Relaxed structures from a DFT study of Al on Ga's site at the threading mixed (a+c) dislocation in GaN (P63mc)

They can include metastable forms and reference structures, such as a clean host or a free molecule. Learned potentials proposed many of the starting structures, and made any amorphous part.

The defect in the dipole's cell (AlGa335N336, charge +2, net moment 2 μB), relaxed in r2SCAN:
672
Lattice="19.2073 -19.3712 2.4399 18.9034 19.3712 -3.2153 0 0 10.3674" pbc="T T T"
N 16.953 11.996 -1.861
N 21.709 9.214 -1.776
N 20.169 11.985 -1.756
N 23.337 11.995 -1.794
N 15.479 14.844 -1.802
N 18.728 14.769 -1.655
N 21.922 14.762 -1.636
Ga 28.042 7.45 -1.513
Ga 13.677 10.165 -1.543
Ga 15.296 7.293 -1.374
Ga 26.448 10.162 -1.375
N 20.629 17.535 -1.43
N 17.452 17.572 -1.44
Ga 16.894 10.119 -1.27
Ga 15.34 12.947 -1.309
Ga 24.91 7.426 -1.204
Ga 23.297 10.159 -1.181
Ga 24.935 12.914 -1.186
Ga 26.621 4.72 -1.131
Ga 18.547 7.352 -1.136
Ga 21.756 7.389 -1.085
Ga 20.114 10.133 -1.147
Ga 18.574 12.899 -1.124
Ga 21.773 12.907 -1.089
Ga 17.159 15.7 -0.994
Ga 20.336 4.615 -0.909
Ga 23.51 4.649 -0.938
Ga 20.36 15.672 -0.936
Ga 28.595 2.096 -0.796
Ga 25.457 1.915 -0.692
Ga 19.085 18.452 -0.712
Ga 35.34 0.977 -0.631
Ga 32.211 1.265 -0.619
Ga 19.143 1.824 -0.619
Ga 22.301 1.867 -0.628
Ga 30.323 -0.504 -0.492
N 32.567 4.793 -0.425
Ga 21.059 -0.926 -0.291
Ga 24.217 -0.887 -0.317
Ga 27.358 -0.805 -0.335
N 7.078 4.641 -0.278
Ga 12.856 0.541 -0.127
Ga 34.17 3.791 -0.126
N 10.352 4.574 -0.106
N 8.861 7.397 -0.058
Ga 26.209 -3.633 0.029
Ga 9.877 0.842 0.032
Ga 6.727 0.912 0.041
N 31.302 -4.388 0.141
Ga 3.565 0.919 0.051
N 10.522 10.211 0.107
Ga 29.483 -3.55 0.244
N 12.117 7.324 0.228
Ga 16.799 -3.798 0.313
Ga 5.44 3.697 0.264
Ga 8.648 3.666 0.334
N 29.558 4.8 0.255
Ga 28.021 -6.379 0.365
N 13.714 4.405 0.417
N 27.981 7.47 0.428
N 13.721 10.181 0.43
Ga 7.207 6.471 0.457
Ga 11.922 3.579 0.561
Ga 10.425 6.417 0.646
N 15.327 7.283 0.599
N 26.406 10.184 0.569
Ga 31.272 -6.293 0.739
N 12.207 -4.764 0.727
Ga 31.207 4.099 0.687
N 24.891 7.419 0.742
N 16.915 10.123 0.696
N 15.374 12.969 0.659
Ga 15.399 -6.589 0.828
N 26.598 4.691 0.811
N 18.564 7.33 0.827
N 20.114 10.135 0.81
N 23.277 10.167 0.769
N 18.572 12.918 0.835
N 24.894 12.946 0.762
N 10.645 -7.436 0.882
N 17.128 4.503 0.935
Ga 29.607 6.61 0.877
N 21.759 7.375 0.869
Ga 12.08 9.208 0.875
N 21.749 12.929 0.864
N 33.48 -1.653 1.004
N 23.526 4.622 1.013
Ga 13.672 6.293 1.027
N 17.134 15.728 0.966
N 20.324 15.705 1.02
N 20.364 4.58 1.051
Ga 28.016 9.275 1.056
Ga 13.698 12.053 1.083
N 7.55 -7.387 1.233
Ga 13.855 -4.047 1.175
N 28.652 2.017 1.158
Ga 15.277 9.175 1.196
N 19.041 18.494 1.242
Ga 12.277 -6.585 1.33
N 9.227 -4.666 1.268
Ga 33.137 -3.531 1.26
N 35.356 1.03 1.329
N 32.239 1.339 1.319
N 19.17 1.779 1.34
N 22.336 1.833 1.329
N 25.499 1.876 1.267
Ga 26.499 6.537 1.309
Ga 24.876 9.251 1.338
N 30.292 -0.522 1.43
N 16.01 1.633 1.358
Ga 28.2 3.85 1.399
Ga 16.952 6.401 1.411
Ga 18.509 9.2 1.408
Ga 16.935 11.981 1.356
Ga 23.337 11.992 1.439
Ga 15.459 14.797 1.411
Ga 10.693 -9.244 1.494
N 6.159 -4.608 1.494
Ga 23.369 6.481 1.518
Ga 21.715 9.226 1.455
Ga 20.156 11.977 1.47
N 11.2 -1.989 1.57
N 24.246 -0.924 1.638
N 27.375 -0.847 1.617
Ga 15.61 3.508 1.598
Ga 20.189 6.451 1.551
Ga 18.705 14.745 1.567
Ga 21.901 14.746 1.594
N 8.057 -1.852 1.685
N 14.759 -1.374 1.704
N 17.904 -1.059 1.724
N 21.084 -0.966 1.665
Ga 35.146 -0.853 1.745
Ga 18.813 3.652 1.749
Ga 25.136 3.737 1.68
Ga 9.161 -6.509 1.778
Ga 10.829 -3.828 1.849
N 4.895 -1.833 1.76
N 12.833 0.567 1.802
Ga 21.998 3.699 1.771
N 34.135 3.868 1.804
Ga 17.431 17.537 1.785
Ga 20.6 17.513 1.797
N 23.033 -3.711 1.948
Ga 32.112 -0.578 1.881
N 19.873 -3.751 2.021
N 26.24 -3.668 1.991
N 3.593 0.942 2.006
N 6.756 0.938 1.995
N 9.896 0.879 1.985
Ga 23.969 0.952 2.048
Ga 27.156 1.044 1.985
Ga 30.378 1.523 2.028
N 23.067 -14.724 2.123
Ga 7.76 -3.711 2.133
Ga 17.674 0.829 2.108
Ga 20.808 0.91 2.082
Ga 33.856 2.014 2.124
N 19.897 -14.72 2.19
N 21.623 -6.487 2.189
N 24.818 -6.457 2.175
N 29.502 -3.542 2.195
N 5.468 3.72 2.222
N 21.629 -11.979 2.269
N 24.827 -11.967 2.254
N 23.269 -9.224 2.262
N 26.488 -9.194 2.324
N 28.059 -6.392 2.331
N 16.769 -3.884 2.251
Ga 4.626 -3.692 2.253
Ga 29.046 -1.647 2.35
Ga 14.656 0.576 2.251
N 8.684 3.697 2.298
N 16.782 -14.652 2.38
N 18.473 -11.967 2.429
N 20.092 -9.246 2.358
N 18.472 -6.539 2.37
Ga 19.559 -1.885 2.441
Ga 22.717 -1.84 2.387
Ga 25.878 -1.788 2.382
Ga 12.877 -1.399 2.405
Ga 9.697 -1.005 2.386
N 7.232 6.488 2.417
Ga 19.607 -18.451 2.524
Ga 16.397 -2.036 2.532
Ga 3.344 -0.923 2.489
Ga 6.514 -0.931 2.451
N 11.957 3.592 2.523
N 31.06 3.746 2.501
N 16.935 -9.256 2.615
N 10.463 6.429 2.613
Ga 21.473 -15.683 2.723
N 15.335 -11.933 2.746
N 31.342 -6.29 2.717
Ga 21.493 -4.624 2.69
Ga 24.666 -4.584 2.67
Ga 11.559 1.695 2.713
Ga 2.044 1.848 2.733
Ga 8.378 1.818 2.726
Ga 5.208 1.851 2.712
Ga 18.336 -15.674 2.835
Ga 23.237 -7.372 2.845
N 15.338 -6.562 2.767
Ga 27.922 -4.492 2.8
N 29.547 6.534 2.817
N 12.115 9.198 2.847
Ga 20.062 -12.918 2.94
Ga 23.221 -12.907 2.853
Ga 21.696 -10.154 2.938
Ga 24.873 -10.124 2.914
Ga 20.09 -7.412 2.949
Ga 26.441 -7.325 2.905
Ga 18.391 -4.687 2.856
Ga 7.094 4.616 2.944
Ga 32.672 4.677 2.861
Ga 28.083 -10.111 3.042
N 13.784 -9.24 3.007
N 13.723 -3.793 2.997
N 13.733 6.297 3.005
N 27.97 9.243 2.997
Ga 18.553 -10.163 3.115
Ga 29.677 -7.271 3.149
Ga 10.354 4.534 3.105
N 13.715 12.07 3.056
Ga 16.94 -12.882 3.174
N 12.203 -11.896 3.193
Ga 16.97 -7.443 3.231
N 33.12 -3.53 3.215
Ga 8.847 7.381 3.159
N 15.305 9.173 3.168
N 12.213 -6.526 3.271
Ga 15.323 -4.728 3.323
N 28.101 3.743 3.343
N 26.448 6.486 3.253
N 24.851 9.232 3.284
Ga 10.487 10.195 3.318
N 16.953 11.996 3.323
Ga 15.414 -10.143 3.444
N 10.636 -9.207 3.436
Ga 31.383 -4.436 3.382
N 16.977 6.379 3.377
Ga 12.077 7.301 3.438
N 18.523 9.195 3.369
N 21.709 9.215 3.408
N 20.169 11.985 3.428
N 23.337 11.995 3.389
N 15.479 14.845 3.382
N 15.539 3.518 3.535
Ga 29.708 4.743 3.505
N 20.179 6.426 3.508
N 23.337 6.447 3.469
N 18.727 14.771 3.529
N 21.922 14.763 3.548
Ga 13.834 -12.801 3.584
N 25.072 3.679 3.628
Ga 13.677 10.165 3.641
Ga 13.841 -7.45 3.666
N 9.106 -6.462 3.722
N 35.106 -0.812 3.697
N 18.768 3.62 3.708
N 21.947 3.654 3.725
Ga 13.764 4.424 3.653
Ga 28.042 7.448 3.67
N 17.45 17.576 3.745
N 10.741 -3.741 3.791
N 32.084 -0.565 3.817
Ga 15.296 7.293 3.81
Ga 26.448 10.161 3.809
N 20.628 17.536 3.754
Ga 12.265 -10.11 3.864
N 27.091 0.976 3.948
Ga 16.894 10.12 3.914
Ga 15.34 12.948 3.875
Ga 12.355 -4.735 3.97
N 20.753 0.86 4.035
N 23.908 0.897 4.005
N 30.291 1.359 3.963
Ga 18.547 7.352 4.047
Ga 24.91 7.426 3.979
Ga 20.114 10.134 4.037
Ga 23.297 10.159 4.003
Ga 24.935 12.914 3.997
Ga 10.707 -7.42 4.125
N 7.702 -3.66 4.081
N 17.621 0.788 4.058
N 33.841 2.1 4.074
Ga 17.087 4.558 4.148
Ga 26.617 4.719 4.053
Ga 21.756 7.389 4.099
Ga 18.574 12.9 4.059
Ga 21.773 12.907 4.095
N 4.579 -3.653 4.205
Ga 33.468 -1.725 4.224
N 14.618 0.547 4.184
Ga 23.509 4.649 4.246
Ga 17.158 15.702 4.189
Ga 20.36 15.673 4.248
N 22.667 -1.891 4.341
N 25.835 -1.844 4.339
N 28.977 -1.756 4.313
N 12.827 -1.33 4.341
N 9.648 -0.954 4.347
Ga 20.336 4.615 4.274
N 19.506 -1.939 4.396
N 3.295 -0.882 4.443
N 6.462 -0.885 4.408
Ga 28.592 2.092 4.388
N 19.629 -18.42 4.48
Ga 7.572 -7.387 4.473
Ga 9.25 -4.694 4.51
N 16.391 -2.115 4.482
Ga 25.456 1.914 4.49
Ga 19.084 18.454 4.473
N 21.443 -4.663 4.643
N 24.642 -4.616 4.63
Ga 35.337 0.98 4.555
Ga 32.211 1.266 4.566
Ga 15.989 1.714 4.579
Ga 19.142 1.824 4.565
Ga 22.3 1.867 4.555
N 21.491 -15.66 4.677
Ga 6.148 -4.624 4.73
Ga 30.324 -0.508 4.686
N 11.5 1.781 4.674
N 1.995 1.888 4.686
N 5.167 1.89 4.667
N 8.344 1.864 4.684
N 18.337 -15.641 4.785
N 23.232 -12.89 4.807
N 23.219 -7.385 4.8
N 18.313 -4.741 4.801
N 27.918 -4.542 4.772
Ga 11.149 -2.07 4.799
Ga 27.358 -0.806 4.848
N 32.559 4.781 4.79
N 20.053 -12.901 4.889
N 21.682 -10.15 4.888
N 24.881 -10.121 4.872
N 20.044 -7.429 4.897
N 26.448 -7.339 4.869
Ga 8.02 -1.884 4.911
Ga 14.742 -1.282 4.943
Ga 17.888 -0.995 4.946
Ga 21.059 -0.926 4.892
Ga 24.216 -0.888 4.866
N 7.078 4.641 4.906
N 28.109 -10.112 5.008
Ga 4.862 -1.855 4.988
N 16.906 -12.862 5.116
N 18.515 -10.161 5.06
N 29.714 -7.286 5.123
Ga 12.856 0.541 5.056
Ga 34.165 3.792 5.076
N 10.352 4.574 5.077
N 8.861 7.397 5.126
Ga 18.096 -17.505 5.242
N 16.898 -7.47 5.174
Ga 23.008 -3.679 5.175
Ga 26.208 -3.633 5.212
Ga 9.877 0.842 5.215
Ga 3.564 0.919 5.235
Ga 6.726 0.912 5.224
N 15.202 -4.807 5.262
N 31.302 -4.387 5.324
Ga 19.863 -3.712 5.253
N 10.522 10.211 5.29
Ga 19.95 -14.755 5.425
Ga 23.102 -14.751 5.353
N 15.354 -10.162 5.385
Ga 21.623 -6.463 5.422
Ga 24.799 -6.432 5.401
Ga 29.482 -3.551 5.427
Ga 5.439 3.697 5.448
N 29.558 4.79 5.446
N 12.117 7.324 5.412
N 13.759 -12.852 5.524
Ga 21.659 -11.991 5.502
Ga 24.836 -11.976 5.48
Ga 23.274 -9.216 5.492
Ga 26.472 -9.191 5.546
Ga 28.02 -6.379 5.549
Ga 16.799 -3.798 5.497
Ga 8.648 3.666 5.518
Ga 16.854 -14.707 5.622
Ga 20.119 -9.24 5.595
N 13.764 -7.477 5.606
Ga 18.496 -6.513 5.611
N 13.714 4.405 5.601
Ga 7.207 6.471 5.641
N 27.98 7.468 5.61
N 13.72 10.181 5.613
Ga 18.525 -11.987 5.668
Ga 11.922 3.579 5.745
N 12.202 -10.14 5.805
Ga 10.425 6.416 5.83
N 15.327 7.283 5.783
N 26.406 10.183 5.753
N 15.374 12.969 5.843
Ga 16.983 -9.27 5.857
Ga 31.273 -6.293 5.922
N 12.207 -4.764 5.91
Ga 31.2 4.083 5.899
N 24.891 7.418 5.925
N 16.915 10.123 5.879
N 24.895 12.946 5.946
Ga 15.397 -11.976 5.989
Ga 15.399 -6.589 6.012
N 26.595 4.69 5.996
N 18.564 7.33 6.01
N 20.114 10.135 5.994
N 23.277 10.167 5.953
N 18.572 12.918 6.019
N 21.749 12.928 6.048
N 10.644 -7.435 6.066
N 17.128 4.503 6.119
Ga 29.605 6.605 6.06
N 21.759 7.374 6.053
Ga 12.08 9.207 6.058
N 17.134 15.728 6.15
Ga 13.843 -9.272 6.25
N 33.481 -1.652 6.187
N 20.363 4.58 6.234
N 23.524 4.622 6.197
Ga 13.672 6.293 6.21
Ga 28.016 9.273 6.239
N 20.324 15.704 6.204
N 28.647 2.013 6.344
Ga 13.698 12.053 6.267
Ga 12.276 -11.936 6.44
N 7.55 -7.387 6.417
Ga 13.855 -4.047 6.359
Ga 33.138 -3.531 6.444
Ga 15.277 9.175 6.38
N 19.041 18.494 6.426
Ga 12.277 -6.585 6.514
N 9.227 -4.665 6.452
N 35.346 1.041 6.515
N 32.227 1.343 6.504
N 16.01 1.633 6.541
N 19.169 1.778 6.524
N 22.335 1.833 6.513
N 25.498 1.875 6.45
Ga 26.499 6.537 6.493
Ga 24.876 9.251 6.522
Ga 16.935 11.981 6.54
N 30.294 -0.531 6.612
Ga 28.195 3.846 6.584
Ga 16.952 6.401 6.595
Ga 18.509 9.2 6.591
Ga 21.715 9.226 6.638
Ga 23.337 11.992 6.623
Ga 15.459 14.797 6.595
Ga 10.692 -9.243 6.679
N 6.159 -4.608 6.678
Ga 20.189 6.451 6.735
Ga 23.369 6.481 6.702
Ga 20.156 11.977 6.654
N 11.2 -1.989 6.753
N 21.084 -0.966 6.849
N 24.246 -0.924 6.821
N 27.375 -0.848 6.801
Ga 15.61 3.508 6.781
Ga 18.705 14.745 6.75
Ga 21.901 14.746 6.777
N 8.057 -1.851 6.869
N 4.894 -1.832 6.943
N 14.759 -1.375 6.888
N 17.904 -1.06 6.908
Ga 35.144 -0.846 6.929
Ga 18.813 3.652 6.933
Ga 25.134 3.736 6.864
Ga 9.161 -6.508 6.962
Ga 10.829 -3.828 7.033
N 12.833 0.567 6.986
Ga 21.997 3.699 6.955
N 34.089 3.901 7.018
Ga 17.431 17.536 6.968
Ga 20.6 17.512 6.981
N 23.033 -3.711 7.131
Ga 32.116 -0.58 7.065
N 18.043 -17.456 7.195
N 19.873 -3.751 7.204
N 26.24 -3.669 7.174
N 3.591 0.943 7.19
N 6.755 0.939 7.179
N 9.895 0.879 7.169
Ga 23.968 0.952 7.232
Ga 27.15 1.042 7.17
Ga 30.358 1.478 7.201
N 23.066 -14.724 7.307
Ga 7.76 -3.711 7.317
Ga 17.674 0.828 7.292
Ga 20.808 0.91 7.266
Ga 33.841 2.031 7.309
N 19.895 -14.72 7.374
N 24.827 -11.967 7.438
N 23.269 -9.224 7.446
N 21.623 -6.487 7.373
N 24.817 -6.457 7.359
N 16.769 -3.885 7.435
Ga 4.626 -3.692 7.437
N 29.501 -3.545 7.379
Ga 14.656 0.576 7.435
N 5.466 3.72 7.406
N 21.628 -11.98 7.453
N 20.091 -9.247 7.541
N 26.488 -9.194 7.508
N 28.058 -6.393 7.514
Ga 29.045 -1.652 7.536
N 8.683 3.697 7.481
N 16.774 -14.656 7.567
N 18.472 -11.968 7.612
N 18.472 -6.54 7.554
Ga 19.558 -1.886 7.625
Ga 22.717 -1.841 7.571
Ga 25.877 -1.789 7.566
Ga 12.877 -1.398 7.589
Ga 9.697 -1.005 7.57
Ga 6.513 -0.931 7.635
N 7.232 6.488 7.601
Ga 19.606 -18.451 7.708
Ga 16.397 -2.036 7.716
Ga 3.344 -0.923 7.673
N 11.957 3.592 7.707
N 31.113 3.798 7.716
N 16.933 -9.258 7.799
N 10.463 6.429 7.797
Ga 21.472 -15.683 7.907
N 15.327 -11.94 7.933
N 31.342 -6.29 7.9
Ga 21.492 -4.624 7.874
Ga 24.666 -4.584 7.854
Ga 11.559 1.695 7.896
Ga 2.042 1.848 7.917
Ga 8.378 1.818 7.91
Ga 5.207 1.852 7.895
Ga 18.333 -15.675 8.02
Ga 23.221 -12.907 8.037
Ga 23.237 -7.372 8.029
N 15.338 -6.563 7.951
Ga 18.391 -4.687 8.04
Ga 27.921 -4.494 7.984
N 29.542 6.54 7.997
N 12.115 9.198 8.031
Ga 20.061 -12.918 8.124
Ga 21.696 -10.154 8.121
Ga 24.873 -10.124 8.097
Ga 20.089 -7.412 8.133
Ga 26.441 -7.326 8.089
Ga 7.094 4.616 8.127
Al 32.666 4.698 8.059
Ga 28.083 -10.111 8.226
N 13.784 -9.241 8.19
N 13.723 -3.793 8.181
N 13.733 6.297 8.189
N 27.969 9.244 8.18
N 13.715 12.069 8.24
Ga 18.552 -10.164 8.299
Ga 29.677 -7.272 8.333
Ga 10.353 4.534 8.288
Ga 8.847 7.381 8.342
Ga 16.938 -12.883 8.357
N 12.205 -11.9 8.383
Ga 16.97 -7.445 8.415
N 33.12 -3.53 8.399
N 26.448 6.487 8.437
N 15.305 9.173 8.352
N 12.213 -6.527 8.455
Ga 15.323 -4.729 8.507
N 28.109 3.746 8.526
N 24.851 9.232 8.468
Ga 10.487 10.194 8.502
Ga 15.412 -10.147 8.626
N 10.636 -9.209 8.62
Ga 31.384 -4.437 8.566
N 16.977 6.378 8.56
Ga 12.077 7.301 8.622
N 18.523 9.195 8.553
N 15.539 3.518 8.719
Ga 29.718 4.75 8.681
N 20.179 6.426 8.692
N 23.337 6.447 8.652
Ga 13.832 -12.81 8.784
Ga 13.841 -7.451 8.849
N 25.075 3.679 8.812
Ga 13.764 4.424 8.837
N 9.106 -6.463 8.905
N 35.106 -0.813 8.881
N 18.768 3.62 8.891
N 21.948 3.654 8.909
Ga 12.265 -10.111 9.048
N 10.741 -3.742 8.974
N 32.083 -0.565 9
N 27.093 0.978 9.133
N 30.292 1.362 9.139
Ga 12.355 -4.735 9.154
N 17.621 0.788 9.241
N 20.753 0.86 9.219
N 23.909 0.897 9.188
Ga 10.707 -7.421 9.309
N 7.702 -3.661 9.264
N 33.842 2.096 9.257
Ga 17.087 4.557 9.332
N 4.579 -3.653 9.389
Ga 33.468 -1.725 9.409
N 14.618 0.547 9.368
N 22.667 -1.891 9.525
N 25.835 -1.843 9.522
N 28.979 -1.755 9.498
N 12.827 -1.33 9.525
N 9.648 -0.954 9.531
N 19.506 -1.939 9.579
N 3.296 -0.882 9.627
N 6.462 -0.885 9.591
N 19.626 -18.418 9.664
Ga 7.572 -7.388 9.657
Ga 9.25 -4.694 9.694
N 16.391 -2.115 9.666
N 21.443 -4.663 9.826
N 24.642 -4.616 9.814
Ga 15.989 1.714 9.763
N 21.487 -15.659 9.861
Ga 6.148 -4.625 9.914
N 11.501 1.781 9.857
N 1.995 1.888 9.87
N 5.167 1.89 9.85
N 8.344 1.864 9.868
N 18.327 -15.639 9.97
N 23.231 -12.89 9.991
N 23.219 -7.385 9.984
N 18.313 -4.742 9.985
N 27.919 -4.541 9.956
Ga 11.149 -2.071 9.982
N 20.052 -12.901 10.073
N 21.682 -10.15 10.072
N 24.881 -10.121 10.055
N 20.044 -7.429 10.08
N 26.448 -7.339 10.052
Ga 8.02 -1.884 10.095
Ga 14.742 -1.282 10.126
Ga 17.888 -0.995 10.129
N 18.515 -10.161 10.244
N 28.108 -10.112 10.191
Ga 4.862 -1.855 10.172
N 16.906 -12.859 10.298
N 29.714 -7.286 10.306
Ga 18.091 -17.503 10.427
N 16.898 -7.471 10.358
N 15.203 -4.808 10.446
Ga 19.863 -3.712 10.437
Ga 23.009 -3.679 10.359
Ga 23.1 -14.75 10.536
Ga 19.945 -14.755 10.608
N 15.352 -10.163 10.567
Ga 21.623 -6.463 10.605
Ga 24.799 -6.432 10.585
N 13.765 -12.886 10.729
Ga 21.658 -11.991 10.686
Ga 24.836 -11.977 10.663
Ga 23.274 -9.216 10.676
Ga 26.472 -9.191 10.73
Ga 16.841 -14.705 10.803
Ga 20.119 -9.24 10.778
N 13.764 -7.478 10.79
Ga 18.496 -6.513 10.794
Ga 18.524 -11.987 10.852
N 12.204 -10.142 10.988
Ga 16.982 -9.271 11.04
Ga 15.395 -11.978 11.171
Ga 13.843 -9.272 11.434
Ga 12.278 -11.941 11.618
N 18.044 -17.455 12.38
